Relaxed structures from a DFT study of the etch step (*N)3Si(NH2) + HF(g) → (*N)2SiF(NH2) + *NH (HF breaking the Si-N back bond, with a neighbouring group of the surface as the proton's relay) on β-Si3N4(10-10) with 4.5 NH2 and 4.5 NH per nm²

They can include metastable forms, forms that only their symmetry keeps from distorting, and reference structures, such as a clean host or a free molecule. Many lattices were held, and may come from another functional. Learned potentials proposed many of the starting structures, and made any amorphous part.

A slab (1 F, 31 H, 54 N and 36 Si atoms), relaxed in r2SCAN+rVV10 with the first 48 atoms held:
122
Lattice="11.5584 0 0 -1.5723 11.451 0 0 0 22.5" pbc="T T F"
H 10.957 0.417 6
H 8.768 2.325 6
H 6.58 4.234 6
H 4.391 6.142 6
H 2.203 8.051 6
H 0.014 9.96 6
H 4.838 0.961 7.159
H 2.649 2.869 7.159
H 0.461 4.778 7.159
H 9.831 6.686 7.159
H 7.642 8.595 7.159
H 5.454 10.504 7.159
Si 10.872 0.317 7.477
Si 8.683 2.225 7.477
Si 6.495 4.134 7.477
Si 4.306 6.042 7.477
Si 2.118 7.951 7.477
Si -0.071 9.859 7.477
N 5.232 0.477 7.955
N 9.247 0.663 7.975
N 3.044 2.386 7.955
N 7.058 2.571 7.975
N 0.855 4.294 7.955
N 4.87 4.48 7.975
N 10.225 6.203 7.955
N 2.681 6.388 7.975
N 8.037 8.111 7.955
N 0.493 8.297 7.975
N 5.848 10.02 7.955
N 9.863 10.205 7.975
N 0.355 1.511 8.179
N 9.725 3.42 8.179
N 7.536 5.328 8.179
N 5.348 7.237 8.179
N 3.159 9.145 8.179
N 0.971 11.054 8.179
Si 1.998 1.187 8.629
Si -0.191 3.095 8.629
Si 9.18 5.003 8.629
Si 6.991 6.912 8.629
Si 4.803 8.82 8.629
Si 2.614 10.729 8.629
Si 6.138 1.516 8.997
Si 3.95 3.425 8.997
Si 1.761 5.333 8.997
Si -0.427 7.242 8.997
Si 8.943 9.15 8.997
Si 6.754 11.059 8.997
N 7.248 0.596 9.948
N 5.062 2.508 9.947
N 2.873 4.417 9.949
N 0.686 6.323 9.941
N 10.055 8.235 9.945
N 7.87 10.141 9.95
N 2.122 1.266 10.356
N -0.059 3.186 10.353
N 9.317 5.107 10.358
N 7.121 7.01 10.355
N 4.916 8.9 10.354
N 2.733 10.808 10.355
Si 3.234 0.34 11.311
Si 1.046 2.249 11.306
Si 10.415 4.152 11.298
Si 8.214 6.066 11.296
Si 6.036 7.983 11.307
Si 3.847 9.885 11.307
Si 7.365 0.718 11.678
Si 5.177 2.63 11.677
Si 2.991 4.536 11.678
Si 0.812 6.442 11.66
Si 10.167 8.375 11.667
Si 7.989 10.267 11.682
N 0.236 8.007 12.124
N 8.995 0.385 12.157
N 6.808 2.292 12.156
N 4.619 4.203 12.161
N 2.433 6.114 12.156
N 9.628 9.935 12.169
N 0.136 1.207 12.337
N 4.125 1.423 12.298
N 9.513 3.115 12.336
N 1.93 3.335 12.306
N 7.319 5.019 12.326
N -0.254 5.243 12.311
N 5.138 6.937 12.349
N 6.972 9.031 12.282
N 4.749 10.955 12.297
N 9.174 7.097 12.358
N 2.945 8.848 12.37
N 0.77 10.741 12.367
Si 10.078 1.549 12.841
Si 7.891 3.458 12.838
Si 5.705 5.369 12.846
H 9.865 6.436 12.756
Si 1.309 9.165 12.817
Si 3.52 7.276 12.851
Si -0.848 11.121 12.878
H 0.15 4.763 13.109
H 4.394 1.048 13.198
H 2.254 2.908 13.166
H 5.001 10.589 13.206
H 7.067 8.772 13.26
H 8.433 7.347 13.637
N 10.049 1.329 14.547
N 7.872 3.239 14.549
F 7.932 7.451 14.517
N 1.175 8.831 14.508
N 5.705 5.136 14.552
N 3.513 7.038 14.559
N -0.81 11.131 14.588
H 6.974 3.526 14.937
H 0.305 8.466 14.866
H 9.161 1.609 14.956
H 10.805 1.781 15.048
H 8.591 3.773 15.028
H 4.795 5.308 14.966
H 6.387 5.739 15.008
H 2.64 7.325 14.988
H 4.287 7.473 15.048
H -0.207 10.459 15.033
H 9.856 11.223 15.056
H 1.668 9.378 15.2

A slab (1 F, 31 H, 54 N and 36 Si atoms), relaxed in r2SCAN+rVV10 with the first 48 atoms held:
122
Lattice="11.5584 0 0 -1.5723 11.451 0 0 0 22.5" pbc="T T F"
H 10.957 0.417 6
H 8.768 2.325 6
H 6.58 4.234 6
H 4.391 6.142 6
H 2.203 8.051 6
H 0.014 9.96 6
H 4.838 0.961 7.159
H 2.649 2.869 7.159
H 0.461 4.778 7.159
H 9.831 6.686 7.159
H 7.642 8.595 7.159
H 5.454 10.504 7.159
Si 10.872 0.317 7.477
Si 8.683 2.225 7.477
Si 6.495 4.134 7.477
Si 4.306 6.042 7.477
Si 2.118 7.951 7.477
Si -0.071 9.859 7.477
N 5.232 0.477 7.955
N 9.247 0.663 7.975
N 3.044 2.386 7.955
N 7.058 2.571 7.975
N 0.855 4.294 7.955
N 4.87 4.48 7.975
N 10.225 6.203 7.955
N 2.681 6.388 7.975
N 8.037 8.111 7.955
N 0.493 8.297 7.975
N 5.848 10.02 7.955
N 9.863 10.205 7.975
N 0.355 1.511 8.179
N 9.725 3.42 8.179
N 7.536 5.328 8.179
N 5.348 7.237 8.179
N 3.159 9.145 8.179
N 0.971 11.054 8.179
Si 1.998 1.187 8.629
Si -0.191 3.095 8.629
Si 9.18 5.003 8.629
Si 6.991 6.912 8.629
Si 4.803 8.82 8.629
Si 2.614 10.729 8.629
Si 6.138 1.516 8.997
Si 3.95 3.425 8.997
Si 1.761 5.333 8.997
Si -0.427 7.242 8.997
Si 8.943 9.15 8.997
Si 6.754 11.059 8.997
N 7.253 0.599 9.944
N 5.068 2.51 9.948
N 2.879 4.417 9.944
N 0.682 6.295 9.917
N 7.849 10.133 9.924
N 10.044 8.219 9.993
N 2.113 1.279 10.359
N -0.065 3.199 10.358
N 9.301 5.087 10.358
N 7.087 7.006 10.356
N 4.926 8.922 10.36
N 2.732 10.823 10.357
Si 8.161 6.016 11.231
Si 3.241 0.362 11.314
Si 1.063 2.287 11.312
Si 10.44 4.185 11.311
Si 6.057 8.027 11.319
Si 3.869 9.921 11.31
Si 0.864 6.501 11.612
Si 8.047 10.335 11.625
Si 7.398 0.753 11.663
Si 5.198 2.656 11.671
Si 3.016 4.574 11.663
Si 10.246 8.464 11.835
N 0.38 8.087 11.972
N 9.694 10.104 11.992
N 9.038 0.443 12.119
N 6.838 2.326 12.142
N 4.646 4.24 12.142
N 2.484 6.162 12.115
N 4.156 1.449 12.28
N 1.949 3.391 12.287
N -0.249 5.334 12.288
N 9.135 7.055 12.298
N 7.079 9.042 12.274
N 4.817 10.97 12.281
N 0.178 1.302 12.414
N 9.542 3.179 12.394
N 7.323 5.046 12.368
N 5.18 6.995 12.405
N 3.008 8.911 12.419
N 0.808 10.8 12.419
H 9.833 6.426 12.744
Si 1.355 9.21 12.833
Si 10.103 1.594 12.861
Si 7.904 3.479 12.861
Si 5.703 5.399 12.862
Si 3.54 7.321 12.864
Si -0.826 11.182 12.891
H 8.57 7.45 13.048
H 2.098 3.086 13.24
H 0.078 4.928 13.159
H 6.758 9.184 13.225
H 4.088 1.32 13.28
H 4.599 10.982 13.268
F 10.241 8.47 13.733
N 1.215 8.836 14.514
N 10.002 1.344 14.563
N 7.831 3.24 14.567
N 5.651 5.127 14.568
N 3.478 7.027 14.568
N -0.828 11.173 14.607
H 0.27 8.559 14.758
H 9.085 1.569 14.937
H 6.922 3.496 14.947
H 4.736 5.362 14.947
H 2.579 7.341 14.933
H -0.477 10.311 14.997
H 9.807 11.352 14.991
H 10.705 1.836 15.103
H 8.549 3.724 15.096
H 6.349 5.64 15.097
H 4.204 7.518 15.082
H 1.611 9.477 15.19

A slab (1 F, 31 H, 54 N and 36 Si atoms), relaxed in r2SCAN+rVV10 with the first 48 atoms held:
122
Lattice="11.5584 0 0 -1.5723 11.451 0 0 0 22.5" pbc="T T F"
H 10.957 0.417 6
H 8.768 2.325 6
H 6.58 4.234 6
H 4.391 6.142 6
H 2.203 8.051 6
H 0.014 9.96 6
H 4.838 0.961 7.159
H 2.649 2.869 7.159
H 0.461 4.778 7.159
H 9.831 6.686 7.159
H 7.642 8.595 7.159
H 5.454 10.504 7.159
Si 10.872 0.317 7.477
Si 8.683 2.225 7.477
Si 6.495 4.134 7.477
Si 4.306 6.042 7.477
Si 2.118 7.951 7.477
Si -0.071 9.859 7.477
N 5.232 0.477 7.955
N 9.247 0.663 7.975
N 3.044 2.386 7.955
N 7.058 2.571 7.975
N 0.855 4.294 7.955
N 4.87 4.48 7.975
N 10.225 6.203 7.955
N 2.681 6.388 7.975
N 8.037 8.111 7.955
N 0.493 8.297 7.975
N 5.848 10.02 7.955
N 9.863 10.205 7.975
N 0.355 1.511 8.179
N 9.725 3.42 8.179
N 7.536 5.328 8.179
N 5.348 7.237 8.179
N 3.159 9.145 8.179
N 0.971 11.054 8.179
Si 1.998 1.187 8.629
Si -0.191 3.095 8.629
Si 9.18 5.003 8.629
Si 6.991 6.912 8.629
Si 4.803 8.82 8.629
Si 2.614 10.729 8.629
Si 6.138 1.516 8.997
Si 3.95 3.425 8.997
Si 1.761 5.333 8.997
Si -0.427 7.242 8.997
Si 8.943 9.15 8.997
Si 6.754 11.059 8.997
N 7.254 0.594 9.946
N 5.068 2.507 9.949
N 2.875 4.418 9.947
N 0.678 6.316 9.943
N 10.058 8.224 9.934
N 7.867 10.13 9.94
N 2.09 1.259 10.349
N -0.087 3.19 10.355
N 9.307 5.112 10.369
N 7.118 7.03 10.369
N 4.915 8.921 10.363
N 2.719 10.813 10.353
Si 3.212 0.335 11.305
Si 1.015 2.237 11.307
Si 10.405 4.148 11.321
Si 8.184 6.039 11.271
Si 6.035 8.013 11.323
Si 3.834 9.897 11.314
Si 10.254 8.519 11.616
Si 7.373 0.714 11.677
Si 5.162 2.617 11.684
Si 2.974 4.522 11.68
Si 0.8 6.445 11.663
Si 8.064 10.3 11.668
N 8.999 0.387 12.148
N 0.253 8.016 12.128
N 9.688 10.014 12.106
N 6.804 2.292 12.156
N 4.613 4.202 12.164
N 2.423 6.108 12.151
N 0.095 1.217 12.334
N 4.13 1.402 12.29
N 1.912 3.333 12.286
N -0.305 5.28 12.323
N 9.145 7.184 12.342
N 7.032 9.022 12.314
N 4.775 10.934 12.31
N 9.496 3.124 12.371
N 7.32 5.044 12.368
N 5.132 6.957 12.367
N 2.942 8.852 12.378
N 0.771 10.727 12.352
Si 3.497 7.278 12.845
Si 1.312 9.19 12.838
Si 10.073 1.555 12.865
Si 7.876 3.45 12.858
Si 5.681 5.375 12.852
H 9.746 6.594 12.932
H 8.445 7.71 12.89
H 6.541 9.335 13.146
Si -0.675 11.33 13.148
H 3.69 1.526 13.202
H 2.094 2.936 13.207
H 0.057 4.834 13.16
H 4.302 11.204 13.164
N 1.808 1 14.273
F -1.296 10.484 14.439
N 1.193 8.937 14.549
N 10.109 1.471 14.586
N 7.853 3.229 14.563
N 5.654 5.131 14.56
N 3.439 7.021 14.554
H 1.165 1.571 14.819
H 2.521 7.246 14.932
H 0.261 9.067 14.928
H 2.368 0.492 14.955
H 10.551 0.649 14.981
H 9.21 1.623 15.028
H 6.965 3.471 14.99
H 4.744 5.357 14.955
H 8.609 3.678 15.067
H 6.361 5.647 15.072
H 4.127 7.555 15.076
H 1.84 9.479 15.111

A slab (1 F, 31 H, 54 N and 36 Si atoms), relaxed in r2SCAN+rVV10 with the first 48 atoms held:
122
Lattice="11.5584 0 0 -1.5723 11.451 0 0 0 22.5" pbc="T T F"
H 10.957 0.417 6
H 8.768 2.325 6
H 6.58 4.234 6
H 4.391 6.142 6
H 2.203 8.051 6
H 0.014 9.96 6
H 4.838 0.961 7.159
H 2.649 2.869 7.159
H 0.461 4.778 7.159
H 9.831 6.686 7.159
H 7.642 8.595 7.159
H 5.454 10.504 7.159
Si 10.872 0.317 7.477
Si 8.683 2.225 7.477
Si 6.495 4.134 7.477
Si 4.306 6.042 7.477
Si 2.118 7.951 7.477
Si -0.071 9.859 7.477
N 5.232 0.477 7.955
N 9.247 0.663 7.975
N 3.044 2.386 7.955
N 7.058 2.571 7.975
N 0.855 4.294 7.955
N 4.87 4.48 7.975
N 10.225 6.203 7.955
N 2.681 6.388 7.975
N 8.037 8.111 7.955
N 0.493 8.297 7.975
N 5.848 10.02 7.955
N 9.863 10.205 7.975
N 0.355 1.511 8.179
N 9.725 3.42 8.179
N 7.536 5.328 8.179
N 5.348 7.237 8.179
N 3.159 9.145 8.179
N 0.971 11.054 8.179
Si 1.998 1.187 8.629
Si -0.191 3.095 8.629
Si 9.18 5.003 8.629
Si 6.991 6.912 8.629
Si 4.803 8.82 8.629
Si 2.614 10.729 8.629
Si 6.138 1.516 8.997
Si 3.95 3.425 8.997
Si 1.761 5.333 8.997
Si -0.427 7.242 8.997
Si 8.943 9.15 8.997
Si 6.754 11.059 8.997
N 7.256 0.595 9.949
N 5.065 2.509 9.948
N 2.872 4.411 9.944
N 0.679 6.315 9.937
N 10.054 8.229 9.936
N 7.868 10.132 9.945
N 2.709 10.798 10.349
N 2.098 1.269 10.352
N -0.074 3.188 10.363
N 9.31 5.113 10.37
N 7.116 7.023 10.371
N 4.918 8.909 10.355
Si 3.204 0.329 11.305
Si 1.034 2.245 11.314
Si 10.428 4.172 11.324
Si 8.189 6.04 11.275
Si 6.013 7.986 11.32
Si 3.827 9.876 11.307
Si 10.327 8.47 11.619
Si 7.35 0.707 11.683
Si 5.162 2.612 11.681
Si 2.975 4.528 11.672
Si 0.814 6.524 11.664
Si 7.993 10.268 11.668
N 2.423 6.094 12.143
N 0.327 8.094 12.105
N 9.623 9.945 12.133
N 8.992 0.377 12.156
N 6.803 2.29 12.165
N 4.613 4.197 12.155
N 4.12 1.406 12.283
N 1.916 3.334 12.31
N -0.286 5.311 12.314
N 9.167 7.171 12.344
N 7.002 8.996 12.324
N 0.712 10.757 12.337
N 4.766 10.925 12.295
N 0.129 1.219 12.377
N 9.513 3.13 12.367
N 7.324 5.043 12.374
N 5.123 6.94 12.373
N 2.96 8.817 12.351
Si 3.479 7.269 12.827
Si 10.068 1.547 12.852
Si 7.884 3.45 12.855
Si 5.677 5.364 12.853
H 9.776 6.567 12.916
H 8.485 7.692 12.913
Si -0.861 11.116 12.877
H 0.106 4.864 13.138
H 6.496 9.308 13.147
H 4.295 1.014 13.207
H 2.244 2.905 13.168
Si 1.518 9.42 13.15
H 4.32 11.058 13.203
N 2.435 10.538 14.273
F 0.873 8.594 14.439
N 3.374 7.03 14.544
N 10.027 1.303 14.557
N 7.832 3.22 14.562
N 5.636 5.132 14.564
N -0.842 11.008 14.593
H 1.792 11.107 14.823
H 4.728 5.399 14.942
H 2.43 7.08 14.912
H 9.127 1.528 14.969
H 6.923 3.456 14.953
H 2.992 10.025 14.954
H -0.42 10.174 14.985
H 9.818 11.188 15.027
H 10.758 1.783 15.071
H 8.547 3.715 15.083
H 6.345 5.653 15.069
H 3.962 7.633 15.109

A slab (1 F, 31 H, 54 N and 36 Si atoms), relaxed in r2SCAN+rVV10 with the first 48 atoms held:
122
Lattice="11.5584 0 0 -1.5723 11.451 0 0 0 22.5" pbc="T T F"
H 10.957 0.417 6
H 8.768 2.325 6
H 6.58 4.234 6
H 4.391 6.142 6
H 2.203 8.051 6
H 0.014 9.96 6
H 4.838 0.961 7.159
H 2.649 2.869 7.159
H 0.461 4.778 7.159
H 9.831 6.686 7.159
H 7.642 8.595 7.159
H 5.454 10.504 7.159
Si 10.872 0.317 7.477
Si 8.683 2.225 7.477
Si 6.495 4.134 7.477
Si 4.306 6.042 7.477
Si 2.118 7.951 7.477
Si -0.071 9.859 7.477
N 5.232 0.477 7.955
N 9.247 0.663 7.975
N 3.044 2.386 7.955
N 7.058 2.571 7.975
N 0.855 4.294 7.955
N 4.87 4.48 7.975
N 10.225 6.203 7.955
N 2.681 6.388 7.975
N 8.037 8.111 7.955
N 0.493 8.297 7.975
N 5.848 10.02 7.955
N 9.863 10.205 7.975
N 0.355 1.511 8.179
N 9.725 3.42 8.179
N 7.536 5.328 8.179
N 5.348 7.237 8.179
N 3.159 9.145 8.179
N 0.971 11.054 8.179
Si 1.998 1.187 8.629
Si -0.191 3.095 8.629
Si 9.18 5.003 8.629
Si 6.991 6.912 8.629
Si 4.803 8.82 8.629
Si 2.614 10.729 8.629
Si 6.138 1.516 8.997
Si 3.95 3.425 8.997
Si 1.761 5.333 8.997
Si -0.427 7.242 8.997
Si 8.943 9.15 8.997
Si 6.754 11.059 8.997
N 7.262 0.602 9.941
N 5.068 2.513 9.941
N 2.874 4.418 9.943
N 0.689 6.328 9.929
N 10.063 8.229 9.931
N 7.875 10.138 9.946
N 2.098 1.248 10.365
N -0.079 3.162 10.363
N 9.31 5.122 10.373
N 7.075 7.003 10.364
N 4.886 8.902 10.366
N 2.714 10.804 10.36
Si 3.246 0.372 11.314
Si 1.047 2.254 11.326
Si 10.417 4.168 11.32
Si 8.216 6.091 11.322
Si 6.026 8 11.327
Si 3.87 9.927 11.316
Si 0.799 6.421 11.642
Si 10.146 8.359 11.646
Si 7.401 0.762 11.662
Si 5.205 2.664 11.662
Si 3.005 4.561 11.666
Si 8.014 10.287 11.673
N 9.033 0.411 12.143
N 6.838 2.333 12.142
N 4.638 4.24 12.138
N 2.445 6.151 12.124
N 0.18 7.941 12.134
N 9.664 9.953 12.13
N 4.164 1.461 12.271
N 1.968 3.341 12.303
N -0.187 5.188 12.307
N 9.082 7.188 12.304
N 6.959 9.076 12.303
N 4.796 11.005 12.275
N 0.176 1.223 12.422
N 9.524 3.135 12.383
N 7.32 5.062 12.39
N 5.12 6.99 12.421
N 3.041 8.971 12.535
N 0.849 10.839 12.503
Si 10.099 1.565 12.867
Si 7.902 3.491 12.864
Si 5.692 5.403 12.865
Si 3.475 7.325 12.869
Si -0.82 11.099 12.906
H 2.34 2.887 13.129
H 0.256 4.668 13.054
H 8.532 7.519 13.087
H 0.107 7.862 13.149
H 6.465 9.372 13.137
H 4.33 1.145 13.221
H 4.451 11.132 13.22
Si 1.882 9.849 13.456
F 1.048 8.857 14.436
N 10.033 1.326 14.578
N 7.836 3.235 14.574
N 5.627 5.142 14.576
N 3.323 7.016 14.571
N 2.702 10.882 14.58
N -0.862 10.989 14.628
H 2.377 6.937 14.921
H 9.124 1.575 14.96
H 6.925 3.486 14.951
H 4.718 5.404 14.951
H -0.579 10.102 15.025
H 9.793 11.26 15.007
H 10.743 1.842 15.088
H 8.54 3.758 15.086
H 6.334 5.659 15.088
H 2.065 11.449 15.131
H 3.851 7.614 15.195
H 3.363 10.44 15.208

A slab (1 F, 31 H, 54 N and 36 Si atoms), relaxed in r2SCAN+rVV10 with the first 48 atoms held:
122
Lattice="11.5584 0 0 -1.5723 11.451 0 0 0 22.5" pbc="T T F"
H 10.957 0.417 6
H 8.768 2.325 6
H 6.58 4.234 6
H 4.391 6.142 6
H 2.203 8.051 6
H 0.014 9.96 6
H 4.838 0.961 7.159
H 2.649 2.869 7.159
H 0.461 4.778 7.159
H 9.831 6.686 7.159
H 7.642 8.595 7.159
H 5.454 10.504 7.159
Si 10.872 0.317 7.477
Si 8.683 2.225 7.477
Si 6.495 4.134 7.477
Si 4.306 6.042 7.477
Si 2.118 7.951 7.477
Si -0.071 9.859 7.477
N 5.232 0.477 7.955
N 9.247 0.663 7.975
N 3.044 2.386 7.955
N 7.058 2.571 7.975
N 0.855 4.294 7.955
N 4.87 4.48 7.975
N 10.225 6.203 7.955
N 2.681 6.388 7.975
N 8.037 8.111 7.955
N 0.493 8.297 7.975
N 5.848 10.02 7.955
N 9.863 10.205 7.975
N 0.355 1.511 8.179
N 9.725 3.42 8.179
N 7.536 5.328 8.179
N 5.348 7.237 8.179
N 3.159 9.145 8.179
N 0.971 11.054 8.179
Si 1.998 1.187 8.629
Si -0.191 3.095 8.629
Si 9.18 5.003 8.629
Si 6.991 6.912 8.629
Si 4.803 8.82 8.629
Si 2.614 10.729 8.629
Si 6.138 1.516 8.997
Si 3.95 3.425 8.997
Si 1.761 5.333 8.997
Si -0.427 7.242 8.997
Si 8.943 9.15 8.997
Si 6.754 11.059 8.997
N 7.253 0.597 9.946
N 5.062 2.497 9.946
N 2.87 4.409 9.947
N 0.69 6.328 9.948
N 10.062 8.241 9.951
N 7.872 10.145 9.951
N 2.106 1.272 10.346
N -0.072 3.194 10.35
N 9.296 5.098 10.358
N 7.11 7.001 10.358
N 4.926 8.913 10.358
N 2.738 10.826 10.35
Si 3.242 0.366 11.294
Si 1.049 2.273 11.293
Si 10.418 4.179 11.303
Si 8.226 6.086 11.314
Si 6.043 7.993 11.313
Si 3.859 9.909 11.306
Si 7.378 0.736 11.671
Si 5.181 2.619 11.673
Si 2.989 4.522 11.673
Si 0.816 6.448 11.674
Si 10.185 8.359 11.682
Si 7.991 10.271 11.681
N 9.011 0.401 12.15
N 6.825 2.315 12.141
N 4.625 4.194 12.14
N 2.453 6.105 12.152
N 0.268 8.021 12.16
N 9.63 9.935 12.179
N 0.133 1.234 12.329
N 4.135 1.425 12.289
N 1.936 3.331 12.306
N -0.237 5.246 12.309
N 9.147 7.145 12.309
N 6.965 9.05 12.297
N 0.757 10.771 12.328
N 4.775 10.974 12.274
N 9.517 3.144 12.359
N 7.318 5.057 12.382
N 5.142 6.954 12.382
N 2.955 8.873 12.366
Si 10.076 1.574 12.828
Si 7.89 3.48 12.845
Si 5.676 5.37 12.829
Si 3.497 7.302 12.834
Si 1.315 9.222 12.833
Si -0.857 11.139 12.798
H 0.14 4.779 13.126
H 9.526 6.68 13.126
H 2.132 2.947 13.23
H 7.242 8.662 13.188
H 3.859 1.448 13.267
H 4.738 10.844 13.274
N 10.053 1.358 14.548
N 5.493 5.07 14.521
N 7.857 3.241 14.561
N 3.252 7.209 14.55
N 1.121 9.18 14.556
N -0.797 11.203 14.557
H 1.66 0.784 14.754
F 2.37 1.61 14.786
H 4.725 4.502 14.845
H 9.127 1.537 14.93
H 3.428 6.296 14.946
H 1.464 8.3 14.936
H -0.425 10.333 14.945
H 9.846 11.442 14.944
H 10.704 1.969 15.034
H 6.975 3.553 14.956
H 8.6 3.735 15.044
H 1.636 9.925 15.019
H 3.779 7.887 15.09
H 5.828 5.701 15.233

A slab (1 F, 31 H, 54 N and 36 Si atoms), relaxed in r2SCAN+rVV10 with the first 48 atoms held:
122
Lattice="11.5584 0 0 -1.5723 11.451 0 0 0 22.5" pbc="T T F"
H 10.957 0.417 6
H 8.768 2.325 6
H 6.58 4.234 6
H 4.391 6.142 6
H 2.203 8.051 6
H 0.014 9.96 6
H 4.838 0.961 7.159
H 2.649 2.869 7.159
H 0.461 4.778 7.159
H 9.831 6.686 7.159
H 7.642 8.595 7.159
H 5.454 10.504 7.159
Si 10.872 0.317 7.477
Si 8.683 2.225 7.477
Si 6.495 4.134 7.477
Si 4.306 6.042 7.477
Si 2.118 7.951 7.477
Si -0.071 9.859 7.477
N 5.232 0.477 7.955
N 9.247 0.663 7.975
N 3.044 2.386 7.955
N 7.058 2.571 7.975
N 0.855 4.294 7.955
N 4.87 4.48 7.975
N 10.225 6.203 7.955
N 2.681 6.388 7.975
N 8.037 8.111 7.955
N 0.493 8.297 7.975
N 5.848 10.02 7.955
N 9.863 10.205 7.975
N 0.355 1.511 8.179
N 9.725 3.42 8.179
N 7.536 5.328 8.179
N 5.348 7.237 8.179
N 3.159 9.145 8.179
N 0.971 11.054 8.179
Si 1.998 1.187 8.629
Si -0.191 3.095 8.629
Si 9.18 5.003 8.629
Si 6.991 6.912 8.629
Si 4.803 8.82 8.629
Si 2.614 10.729 8.629
Si 6.138 1.516 8.997
Si 3.95 3.425 8.997
Si 1.761 5.333 8.997
Si -0.427 7.242 8.997
Si 8.943 9.15 8.997
Si 6.754 11.059 8.997
N 7.255 0.603 9.946
N 5.063 2.509 9.943
N 2.875 4.419 9.943
N 0.686 6.322 9.94
N 10.052 8.226 9.939
N 7.865 10.143 9.943
N 2.125 1.266 10.364
N -0.061 3.18 10.359
N 9.307 5.093 10.357
N 7.111 6.991 10.356
N 4.928 8.905 10.361
N 2.74 10.812 10.362
Si 3.252 0.357 11.317
Si 1.067 2.274 11.312
Si 10.433 4.183 11.309
Si 8.242 6.083 11.313
Si 6.054 7.988 11.311
Si 3.864 9.898 11.315
Si 7.382 0.739 11.67
Si 5.193 2.649 11.667
Si 3.006 4.561 11.668
Si 0.822 6.464 11.661
Si 10.184 8.363 11.661
Si 7.997 10.276 11.665
N 6.83 2.318 12.136
N 4.642 4.227 12.134
N 2.459 6.142 12.135
N 0.269 8.045 12.106
N 9.643 9.955 12.105
N 9.022 0.406 12.152
N 4.158 1.433 12.309
N 1.977 3.34 12.304
N -0.209 5.25 12.284
N 9.138 7.169 12.282
N 6.951 9.074 12.303
N 4.768 10.98 12.305
N 0.175 1.235 12.387
N 9.54 3.146 12.376
N 7.352 5.05 12.384
N 5.165 6.956 12.385
N 2.974 8.873 12.397
N 0.793 10.774 12.407
Si 10.096 1.574 12.84
Si 7.907 3.473 12.85
Si 1.332 9.178 12.847
Si -0.849 11.103 12.812
Si 5.719 5.377 12.852
Si 3.535 7.29 12.859
H 4.547 0.973 13.124
H 2.352 2.887 13.129
H 5.128 10.534 13.141
H 0.022 4.905 13.206
H 7.266 8.672 13.179
H 9.224 6.99 13.275
N 1.195 8.848 14.528
N 10.066 1.354 14.566
N 7.843 3.194 14.556
N 5.656 5.101 14.558
N 3.49 7.022 14.567
N -1.038 10.838 14.55
H 10.113 9.494 14.809
H 9.128 1.503 14.933
H 6.922 3.424 14.925
H 4.742 5.336 14.939
H 0.286 8.562 14.878
H 9.722 11.412 14.87
H 10.671 2.018 15.042
H 2.589 7.294 14.952
F 9.857 8.491 14.973
H 8.525 3.729 15.084
H 6.356 5.613 15.085
H 4.214 7.516 15.077
H -0.218 11.073 15.099
H 1.695 9.407 15.205

A slab (1 F, 31 H, 54 N and 36 Si atoms), relaxed in r2SCAN+rVV10 with the first 48 atoms held:
122
Lattice="11.5584 0 0 -1.5723 11.451 0 0 0 22.5" pbc="T T F"
H 10.957 0.417 6
H 8.768 2.325 6
H 6.58 4.234 6
H 4.391 6.142 6
H 2.203 8.051 6
H 0.014 9.96 6
H 4.838 0.961 7.159
H 2.649 2.869 7.159
H 0.461 4.778 7.159
H 9.831 6.686 7.159
H 7.642 8.595 7.159
H 5.454 10.504 7.159
Si 10.872 0.317 7.477
Si 8.683 2.225 7.477
Si 6.495 4.134 7.477
Si 4.306 6.042 7.477
Si 2.118 7.951 7.477
Si -0.071 9.859 7.477
N 5.232 0.477 7.955
N 9.247 0.663 7.975
N 3.044 2.386 7.955
N 7.058 2.571 7.975
N 0.855 4.294 7.955
N 4.87 4.48 7.975
N 10.225 6.203 7.955
N 2.681 6.388 7.975
N 8.037 8.111 7.955
N 0.493 8.297 7.975
N 5.848 10.02 7.955
N 9.863 10.205 7.975
N 0.355 1.511 8.179
N 9.725 3.42 8.179
N 7.536 5.328 8.179
N 5.348 7.237 8.179
N 3.159 9.145 8.179
N 0.971 11.054 8.179
Si 1.998 1.187 8.629
Si -0.191 3.095 8.629
Si 9.18 5.003 8.629
Si 6.991 6.912 8.629
Si 4.803 8.82 8.629
Si 2.614 10.729 8.629
Si 6.138 1.516 8.997
Si 3.95 3.425 8.997
Si 1.761 5.333 8.997
Si -0.427 7.242 8.997
Si 8.943 9.15 8.997
Si 6.754 11.059 8.997
N 7.253 0.597 9.947
N 5.062 2.5 9.948
N 0.69 6.327 9.944
N 10.056 8.239 9.947
N 2.873 4.415 9.952
N 7.873 10.145 9.953
N 2.112 1.269 10.347
N 2.748 10.831 10.348
N -0.068 3.192 10.351
N 9.301 5.094 10.359
N 7.112 6.996 10.359
N 4.926 8.902 10.356
Si 3.248 0.36 11.296
Si 1.056 2.271 11.292
Si 10.42 4.173 11.304
Si 8.228 6.08 11.312
Si 6.043 7.985 11.314
Si 3.859 9.902 11.301
Si 7.373 0.726 11.675
Si 5.177 2.622 11.675
Si 2.987 4.537 11.683
Si 0.813 6.443 11.669
Si 10.168 8.356 11.674
Si 7.989 10.271 11.684
N 6.82 2.307 12.141
N 0.242 8.011 12.136
N 9.008 0.397 12.157
N 4.622 4.198 12.152
N 2.447 6.122 12.171
N 9.629 9.934 12.186
N 0.141 1.224 12.322
N 4.13 1.428 12.289
N 1.933 3.339 12.306
N -0.235 5.239 12.319
N 9.143 7.137 12.312
N 2.941 8.861 12.338
N 6.964 9.047 12.291
N 0.77 10.752 12.328
N 4.772 10.96 12.279
N 9.523 3.133 12.36
N 7.331 5.043 12.379
N 5.152 6.943 12.384
Si 10.086 1.562 12.831
Si 7.894 3.462 12.837
Si 5.693 5.36 12.832
Si 1.314 9.185 12.795
Si -0.844 11.134 12.801
Si 3.524 7.314 12.865
H 0.212 4.721 13.069
H 9.565 6.644 13.092
H 2.129 2.957 13.231
H 7.174 8.705 13.219
H 3.889 1.428 13.275
H 4.852 10.715 13.256
N 10.091 1.324 14.546
N 7.87 3.188 14.548
N 5.551 5.078 14.527
N 1.118 8.99 14.509
N 3.558 7.3 14.588
N -0.724 11.202 14.556
H 1.672 0.869 14.748
F 2.309 1.729 14.798
H 0.692 8.127 14.817
H 9.177 1.519 14.945
H 4.806 4.516 14.909
H 4.243 6.646 14.949
H -0.23 10.382 14.918
H 10.771 1.907 15.027
H 6.959 3.354 14.958
H 9.931 11.351 15.001
H 8.557 3.723 15.068
H 2.687 7.181 15.082
H 1.894 9.235 15.11
H 6.157 5.475 15.227
